Relaxed surfaces of Lu4Si3Ni3I (P-6m2)

Miller indices refer to the conventional cell with roughly a = 4.0 Å, c = 15.2 Å. A slab's termination, or an adsorbate's site, needn't be the most stable one. Unless it was free, the lattice is the bulk crystal's, which may come from another functional.

A (21-33) slab (9 I, 36 Lu, 27 Ni and 27 Si atoms), relaxed in r2SCAN with the first 39 atoms held:
99
Lattice="10.5883 0 0 0.7563 15.7663 0 0 0 27.6621" pbc="T T F"
Lu 6.05 0.431 11.82
Si 9.076 14.351 11.796
Si 3.782 2.397 11.876
Ni 5.294 10.535 12.166
Lu 3.025 12.397 12.195
Ni 0.756 14.243 12.219
I 1.513 6.305 12.43
Lu 9.832 8.699 12.596
Si 7.563 10.322 12.562
Ni 8.319 2.075 12.694
Lu 6.05 3.802 12.688
Lu 2.269 0.105 13.089
Si 10.588 2.071 13.144
Si 5.294 14.025 13.065
Ni 1.513 10.208 13.435
Lu 9.832 12.07 13.463
Ni 7.563 13.916 13.488
I 8.319 5.978 13.699
Si 3.782 9.995 13.831
Lu 6.05 8.372 13.864
Ni 4.538 1.749 13.963
Lu 2.269 3.476 13.957
Si 1.513 13.698 14.333
Si 6.807 1.744 14.413
Lu 9.832 15.544 14.358
Ni 8.319 9.882 14.704
Lu 6.05 11.744 14.732
Ni 3.782 13.59 14.756
I 4.538 5.652 14.968
Lu 2.269 8.046 15.133
Si 10.588 9.669 15.1
Ni 0.756 1.422 15.232
Lu 9.076 3.149 15.225
Si 8.319 13.372 15.602
Lu 6.05 15.218 15.626
Si 3.025 1.418 15.681
Ni 4.538 9.555 15.972
Lu 2.269 11.417 16.001
Ni 10.588 13.263 16.025
Ni 2.467 3.145 7.831
Si 4.706 3.324 7.978
Lu 6.516 1.144 8.169
Si 9.74 15.646 8.282
Lu 7.23 4.304 8.57
Lu 3.511 13.305 8.563
Ni 0.552 0.311 8.777
Ni 9.081 2.167 8.766
Lu 10.547 10.017 8.824
Si 8.394 11.828 8.836
Ni 6.188 12.38 8.792
Si 0.717 2.637 9.149
Si 5.97 14.662 9.147
I 8.968 6.978 9.26
Lu 3.269 1.071 9.36
Ni 8.26 14.269 9.369
Ni 2.261 11.163 9.661
Lu 10.749 13.145 9.71
Si 4.573 11.075 9.892
Lu 3.014 4.303 10.037
Lu 6.928 9.586 9.96
Ni 5.362 2.73 10.154
Si 2.284 14.843 10.534
Si 7.601 2.604 10.585
Lu 9.78 0.701 10.899
I 5.216 6.726 10.896
Ni 9.103 10.839 10.89
Ni 4.522 14.499 10.944
Lu 6.823 12.688 11.181
Lu 9.916 4.013 11.275
Lu 3.141 9.107 11.296
Si 0.777 10.692 11.324
Ni 1.503 2.358 11.352
I 0.749 5.315 16.235
Si 6.788 9.341 16.307
Lu 9.078 7.707 16.392
Ni 7.582 1.126 16.494
Lu 5.294 2.777 16.608
Si 4.526 13.122 16.905
Lu 2.233 14.85 16.856
Si 9.894 1.071 16.956
Ni 0.749 9.369 17.317
Lu 9.01 11.042 17.276
Ni 6.777 13.114 17.259
Ni 3.889 0.676 17.646
I 7.522 5.022 17.595
Lu 5.261 7.465 17.642
Lu 1.588 2.495 17.738
Si 3.038 9.075 17.674
Lu 9.129 14.552 18.001
Si 0.665 12.597 18.121
Si 6.107 0.621 18.307
Lu 5.363 10.814 18.278
Ni 2.902 12.567 18.326
Ni 7.572 8.96 18.359
Lu 8.305 2.272 18.749
Lu 1.399 7.151 18.661
I 3.73 4.885 18.912
Si 9.732 8.648 18.911
I 10.622 3.815 20.094

A (21-32) slab (8 I, 32 Lu, 24 Ni and 24 Si atoms), relaxed in r2SCAN with the first 33 atoms held:
88
Lattice="10.5883 0 0 -3.0252 15.4918 0 0 0 25.1384" pbc="T T F"
Si 3.782 2.846 10.83
Lu 6.05 0.882 10.936
Si 7.563 10.8 10.866
Lu -0.756 9.185 11.032
I 1.513 6.786 11.063
Si 5.294 14.532 11.063
Lu 6.05 4.313 11.525
Ni 7.563 14.458 11.493
Lu -0.756 12.616 11.62
Ni 8.319 2.592 11.672
Ni 1.513 10.758 11.745
Si 0 2.624 12.121
Lu 2.269 0.66 12.227
Si 3.782 10.578 12.157
Lu 6.05 8.964 12.323
I 8.319 6.564 12.354
Si 1.513 14.31 12.354
Lu 2.269 4.091 12.816
Ni 3.782 14.236 12.784
Lu 6.05 12.395 12.911
Ni 4.538 2.371 12.963
Ni 8.319 10.537 13.036
Si 6.807 2.403 13.412
Si 0 10.357 13.448
Lu 9.076 0.439 13.518
I 4.538 6.343 13.645
Lu 2.269 8.742 13.614
Si -2.269 14.089 13.645
Lu 9.076 3.87 14.107
Ni 0 14.015 14.075
Lu 2.269 12.173 14.202
Ni 0.756 2.149 14.255
Ni 4.538 10.315 14.327
Lu 6.821 4.698 7.674
I 4.077 7.335 7.665
Lu -0.216 13.334 7.95
Ni 0.992 0.573 7.954
Si 0.878 2.907 8.008
Ni 9.184 3.213 8.027
Ni 2.433 12.352 8.24
I 8.504 7.25 8.276
Lu 3.46 1.422 8.382
Lu 6.855 9.929 8.412
Si 4.65 11.789 8.364
Si 2.258 14.652 8.449
Lu 3.002 4.64 8.88
Ni 4.406 14.051 8.91
Ni 5.291 3.323 9.152
Ni -1.508 11.26 9.218
Lu 7.032 13.112 9.184
Si 0.766 11.098 9.433
Si 7.533 2.974 9.549
Lu 3.124 9.638 9.539
Lu 9.697 1.124 9.763
Si -1.489 15.035 9.808
Lu -0.622 4.427 10.104
Ni 0.746 14.703 10.205
Ni 1.525 2.577 10.3
Ni 5.316 10.797 10.412
Lu 3.002 12.78 10.637
Lu 5.402 0.264 14.484
Si 3.073 2.073 14.735
Si 6.812 10.252 14.765
Lu -1.602 8.524 14.917
Si 4.503 13.852 14.948
I 0.68 6.075 14.997
Ni 6.791 13.626 15.35
Lu -1.28 12.012 15.458
Ni 7.602 1.908 15.562
Lu 5.413 3.407 15.628
Ni 0.721 10.045 15.629
Si 3.008 9.845 16.043
Si 9.851 1.96 16.072
Lu 5.362 8.372 16.066
Lu -1.723 15.388 16.051
Si 0.793 14.025 16.203
I 7.335 5.933 16.418
Lu 1.592 3.368 16.531
Ni 3.971 0.839 16.571
Lu 4.955 11.786 16.735
Ni 2.97 14.407 16.652
Ni 7.603 10.602 16.869
Si 6.152 1.114 17.175
Lu 5.626 15.175 17.247
Lu 1.297 8.159 17.286
Si -0.923 9.718 17.31
Si 7.394 12.858 17.469
I 3.167 5.65 17.988

A (21-32) slab (8 I, 32 Lu, 24 Ni and 24 Si atoms), relaxed in r2SCAN with the first 35 atoms held:
88
Lattice="10.5883 0 0 -3.0252 15.4918 0 0 0 26.2503" pbc="T T F"
Lu -0.756 4.534 11.345
Ni 0.756 14.68 11.314
Lu 3.025 12.838 11.441
Ni 1.513 2.814 11.493
Ni 5.294 10.98 11.565
Si 3.782 2.846 11.942
Lu 6.05 0.882 12.048
Si 7.563 10.8 11.978
Lu -0.756 9.185 12.144
I 1.513 6.786 12.175
Si 5.294 14.532 12.175
Lu 6.05 4.313 12.637
Ni 7.563 14.458 12.605
Lu -0.756 12.616 12.732
Ni 8.319 2.592 12.784
Ni 1.513 10.758 12.856
Si 0 2.624 13.233
Lu 2.269 0.66 13.339
Si 3.782 10.578 13.269
Lu 6.05 8.964 13.435
I 8.319 6.564 13.466
Si 1.513 14.31 13.466
Lu 2.269 4.091 13.928
Ni 3.782 14.236 13.896
Lu 6.05 12.395 14.023
Ni 4.538 2.371 14.075
Ni 8.319 10.537 14.148
Si 6.807 2.403 14.524
Lu 9.076 0.439 14.63
Si 0 10.357 14.56
Lu 2.269 8.742 14.726
I 4.538 6.343 14.757
Si -2.269 14.089 14.757
Lu 9.076 3.87 15.219
Ni 0 14.015 15.187
Ni 2.442 3.265 7.896
Si 4.695 3.461 7.998
Lu 6.528 1.318 8.336
Si 9.02 0.096 8.544
Lu 7.228 4.515 8.539
Ni 9.082 2.394 8.883
Lu -0.234 13.209 9.039
Ni 0.568 0.588 9.055
Ni 2.423 12.215 9.185
Si 0.698 2.935 9.292
I 8.921 7.064 9.295
Si 4.669 11.699 9.351
Si 2.179 14.614 9.421
Lu 3.275 1.333 9.546
Lu 6.887 9.891 9.558
Ni 4.507 14.267 9.669
Lu 3.011 4.624 9.978
Ni 5.365 3.054 10.21
Lu 6.959 13.149 10.167
Ni -1.525 11.251 10.334
I 5.078 7.162 10.5
Si 0.766 11.045 10.541
Si 7.603 2.949 10.653
Lu 3.159 9.656 10.719
Si -1.492 14.917 10.868
Lu 9.782 1.092 11.119
Lu 2.264 12.156 15.035
Ni 0.796 2.243 15.37
Ni 4.535 10.336 15.405
Si 6.772 10.146 15.778
Lu 5.261 0.157 15.882
Si 3.111 2.197 15.878
I 0.681 6.256 16.103
Lu -1.527 8.547 16.052
Si 4.463 13.86 16.149
Ni 6.743 13.949 16.418
Ni 7.66 1.783 16.522
Lu 5.458 3.62 16.47
Lu -1.65 11.934 16.588
Ni 0.805 10.624 16.852
Lu -1.44 15.447 17.017
Si 9.87 1.856 17.169
Si 3.101 10.254 17.181
Si 0.733 13.317 17.232
Lu 5.285 8.447 17.302
Ni 2.893 12.61 17.388
Lu 1.438 3.537 17.518
I 7.384 5.904 17.475
Lu 5.572 11.79 17.748
Ni 7.573 9.941 17.876
Lu 1.454 8.433 18.312
Si -0.855 9.776 18.442
I 3.264 5.844 18.956

A (21-31) slab (8 I, 32 Lu, 24 Ni and 24 Si atoms), relaxed in r2SCAN with the first 33 atoms held:
88
Lattice="10.5883 0 0 3.7815 15.3247 0 0 0 26.0258" pbc="T T F"
Lu 9.832 4.92 11.243
Si 5.294 14.951 11.227
Si 7.563 11.216 11.345
Ni 1.513 3.218 11.535
Lu 9.832 9.621 11.647
Ni 7.563 14.914 11.662
I 12.101 7.233 11.88
Lu 9.832 13.09 11.944
Si 3.782 3.287 11.98
Ni 12.101 11.249 12.225
Lu 6.05 1.339 12.251
Lu 6.05 4.808 12.548
Si 12.101 14.84 12.533
Si 3.782 11.104 12.65
Ni 8.319 3.106 12.841
Lu 6.05 9.509 12.952
Ni 3.782 14.802 12.968
I 8.319 7.121 13.185
Lu 6.05 12.978 13.249
Si 10.588 3.175 13.285
Ni 8.319 11.137 13.53
Lu 2.269 1.227 13.556
Si 8.319 14.728 13.838
Lu 2.269 4.696 13.854
Si 10.588 10.992 13.956
Ni 4.538 2.994 14.146
Lu 12.857 9.397 14.257
Ni 10.588 14.69 14.273
I 4.538 7.009 14.49
Si 6.807 3.063 14.59
Lu 12.857 12.866 14.555
Ni 4.538 11.025 14.835
Lu 9.076 1.115 14.861
Ni 2.446 3.437 7.923
Si 4.695 3.612 8.012
Lu 10.981 13.401 8.272
Lu 6.558 1.557 8.492
Lu 7.183 4.755 8.532
Si 9.06 0.29 8.614
Si 4.681 11.372 8.637
Ni 13.032 11.603 8.561
Ni 9.085 2.646 8.992
I 8.994 7.346 8.955
Lu 7.06 10.01 9.056
Ni 0.592 0.769 9.288
Si 11.304 3.166 9.335
Lu 6.614 13.28 9.399
Lu 3.225 1.597 9.744
Ni 9.056 11.941 9.707
Si 9.019 14.714 9.805
Lu 3.017 4.915 9.89
Si 11.291 11.26 9.975
Ni 5.351 3.363 10.249
Ni 11.33 15.053 10.345
I 5.219 7.368 10.399
Lu 3.096 9.78 10.366
Lu 13.649 13.236 10.541
Si 7.598 3.293 10.705
Ni 5.299 11.41 10.929
Lu 9.799 1.432 11.252
Si 4.522 14.624 15.133
Lu 9.086 4.452 15.332
Si 6.793 10.943 15.293
Ni 0.793 2.92 15.46
Lu 9.125 12.756 15.546
Lu 9.025 9.356 15.65
Ni 6.809 14.562 15.583
Si 3.135 2.946 15.95
I 11.196 6.956 15.876
Lu 5.354 0.874 16.137
Ni 11.335 11.134 16.209
Lu 5.461 4.416 16.45
Si 3.039 10.741 16.572
Si 11.359 14.303 16.602
Ni 7.691 2.603 16.674
Lu 5.308 9.215 16.734
Ni 13.53 15.105 16.847
Lu 5.086 12.689 17.045
Lu 1.761 0.816 17.284
Si 9.915 2.372 17.34
I 7.357 6.847 17.323
Ni 7.636 11.565 17.375
Lu 1.401 4.306 17.509
Si 7.559 13.917 17.691
Lu 11.946 9.222 17.942
Si 9.734 10.884 17.898
Ni 9.752 13.217 17.872
I 3.123 6.688 18.812

A (21-30) slab (8 I, 32 Lu, 24 Ni and 24 Si atoms), relaxed in r2SCAN with the first 33 atoms held:
88
Lattice="10.5883 0 0 0 15.2687 0 0 0 25.7197" pbc="T T F"
Ni 7.563 0 11.113
Si 7.563 3.711 11.113
Si 7.563 11.557 11.113
Lu 9.832 1.794 11.55
Lu 9.832 5.275 11.55
Lu 9.832 9.994 11.55
Lu 9.832 13.475 11.55
Si 1.513 0 11.987
Ni 1.513 3.604 11.987
I 1.513 7.634 11.987
Ni 1.513 11.665 11.987
Ni 3.782 0 12.423
Si 3.782 3.711 12.423
Si 3.782 11.557 12.423
Lu 6.05 1.794 12.86
Lu 6.05 5.275 12.86
Lu 6.05 9.994 12.86
Lu 6.05 13.475 12.86
Si 8.319 0 13.296
Ni 8.319 3.604 13.296
I 8.319 7.634 13.296
Ni 8.319 11.665 13.296
Ni 0 0 13.733
Si 0 3.711 13.733
Si 0 11.557 13.733
Lu 2.269 1.794 14.17
Lu 2.269 5.275 14.17
Lu 2.269 9.994 14.17
Lu 2.269 13.475 14.17
Si 4.538 0 14.606
Ni 4.538 3.604 14.606
I 4.538 7.634 14.606
Ni 4.538 11.665 14.606
Lu 0.082 10.079 7.872
Lu 10.361 13.581 7.916
I 2.29 7.907 7.981
Ni 2.366 12.492 8.222
Si 2.234 14.816 8.23
Ni 2.4 3.53 8.299
Si 4.643 3.723 8.435
Si 4.602 11.972 8.413
Ni 4.379 14.262 8.628
Lu 7.089 4.929 8.819
I 8.878 7.538 8.85
Lu 6.83 10.183 8.94
Lu 6.546 1.732 9.04
Lu 7.078 13.482 9.053
Si 9.024 0.383 9.237
Ni 9.097 11.598 9.276
Ni 9.027 3.003 9.419
Ni 0.742 0.453 9.682
Si 0.706 3.441 9.752
Si 0.817 11.667 9.824
Lu 2.974 5.219 10.137
Lu 3.146 10.127 10.059
Lu 3.133 1.777 10.177
I 5.308 7.758 10.574
Ni 5.322 11.78 10.646
Lu 2.965 13.451 10.599
Ni 5.308 3.649 10.675
Si 5.299 15.097 10.65
Si 6.818 3.651 14.985
Ni 6.787 15.209 15.034
Si 6.812 11.69 15.058
Lu 9.117 13.478 15.145
Lu 9.087 5.239 15.517
Lu 9.041 1.709 15.565
Lu 9.086 10.167 15.653
Ni 0.767 3.576 15.908
Ni 0.727 11.809 15.96
Si 0.698 15.119 15.993
I 0.643 7.75 16.146
Ni 2.955 0.13 16.249
Si 3.113 3.682 16.431
Si 2.974 11.475 16.41
Lu 5.401 1.735 16.671
Lu 5.447 5.221 16.663
Lu 5.331 10.141 16.655
Lu 4.947 13.522 16.748
Ni 7.609 3.566 17.097
Ni 7.613 12.543 17.107
Si 7.461 14.866 17.202
I 7.194 7.762 17.541
Ni 9.657 14.361 17.465
Si 9.778 12.104 17.565
Lu 1.321 5.25 17.741
Lu 1.387 1.766 17.806
Si 9.779 3.622 17.79

A (11-21) slab (6 I, 24 Lu, 18 Ni and 18 Si atoms), relaxed in r2SCAN with the first 24 atoms held:
66
Lattice="6.9316 0 0 3.4658 15.3992 0 0 0 26.8376" pbc="T T F"
I 2.311 7.05 11.281
Lu 6.932 9.389 11.588
Si 4.621 10.939 11.791
Ni 9.242 11.046 11.805
Lu 6.932 12.841 12.04
Ni 4.621 14.619 12.273
Si 9.242 14.619 12.273
Lu 3.466 0.998 12.507
Ni 5.776 2.793 12.742
Si 1.155 2.9 12.756
Lu 3.466 4.45 12.959
I 5.776 6.79 13.266
Lu 3.466 9.129 13.572
Si 8.087 10.679 13.775
Ni 5.776 10.786 13.789
Lu 3.466 12.581 14.024
Si 5.776 14.359 14.258
Ni 8.087 14.359 14.258
Lu 6.932 0.738 14.491
Ni 2.311 2.533 14.726
Si 4.621 2.64 14.74
Lu 6.932 4.19 14.943
I 2.311 6.53 15.25
Lu 6.932 8.869 15.556
Lu 6.793 10.256 7.733
Si 4.669 12.13 7.748
Ni 9.347 11.609 7.954
Lu 7.252 13.455 8.154
Si 5.82 0.227 8.292
Ni 4.441 14.494 8.338
Lu 3.256 1.464 8.638
Si 1.115 3.409 8.697
Ni 5.853 2.627 8.811
I 5.554 7.392 8.794
Lu 3.444 4.777 9.104
Lu 3.582 9.852 9.496
Si 8.093 11.242 9.848
Ni 5.768 11.505 9.826
Lu 3.367 13.121 10.181
Si 5.775 14.727 10.251
Ni 8.101 14.979 10.273
Lu 7.07 1.21 10.648
Si 4.661 3.026 10.748
Ni 2.319 3.057 10.758
Lu 6.939 4.647 10.908
Si 4.599 10.401 15.734
Ni 9.223 10.593 15.79
Lu 6.827 12.313 15.88
Lu 3.615 0.456 16.332
Si 9.238 13.939 16.251
Ni 4.64 14.132 16.284
Si 1.222 2.249 16.719
Ni 5.808 2.278 16.697
Lu 3.472 3.89 17.04
I 5.741 6.302 17.278
Lu 3.331 8.753 17.497
Ni 5.917 10.312 17.594
Si 8.173 10.651 17.928
Lu 3.772 12.087 17.903
Ni 7.918 13.104 18.003
Lu 6.784 0.206 18.323
Si 5.858 14.235 18.323
Ni 2.469 1.298 18.457
Lu 6.912 3.664 18.667
Si 4.65 2.066 18.771
I 2.264 5.849 19.22

A (10-11) slab (4 I, 16 Lu, 12 Ni and 12 Si atoms), relaxed in r2SCAN with the first 20 atoms held:
44
Lattice="4.002 0 0 2.001 15.6571 0 0 0 29.6515" pbc="T T F"
I 4.002 6.422 11.892
Lu 2.001 12.373 12.058
Si 2.001 2.341 12.15
Ni 4.002 10.352 12.784
Lu 4.002 0.215 12.852
Lu 4.002 3.61 13.623
Si 4.002 13.867 13.582
Si 2.001 9.992 13.887
Ni 2.001 1.724 14.38
Lu 4.002 8.211 14.668
Ni 2.001 13.611 14.709
I 2.001 5.655 15.272
Lu 4.002 11.606 15.438
Si 4.002 1.574 15.53
Ni 2.001 9.585 16.164
Lu 4.002 15.105 16.232
Lu 2.001 2.842 17.003
Si 2.001 13.1 16.962
Si 4.002 9.225 17.267
Ni 4.002 0.957 17.76
Ni 2.001 3.342 7.876
Si 4.002 3.094 8.727
Lu 4.002 13.02 9.138
Lu 2.001 1.097 9.529
Ni 2.001 11.11 9.66
Si 2.001 14.73 10.153
Lu 2.001 4.351 10.271
Si 4.002 10.613 10.486
Ni 4.002 2.511 10.954
Ni 4.002 14.465 11.333
Lu 2.001 8.924 11.381
Lu 2.001 7.518 18.079
Ni 4.002 12.915 18.204
Lu 2.001 10.854 18.512
I 4.002 5.038 18.559
Si 2.001 0.68 18.997
Lu 2.001 14.132 19.56
Ni 4.002 9.375 19.826
Lu 4.002 2.3 20.033
Si 4.002 11.816 20.311
Si 2.001 8.597 20.691
Ni 2.001 10.931 20.97
Lu 4.002 6.803 21.103
I 2.001 4.246 21.921
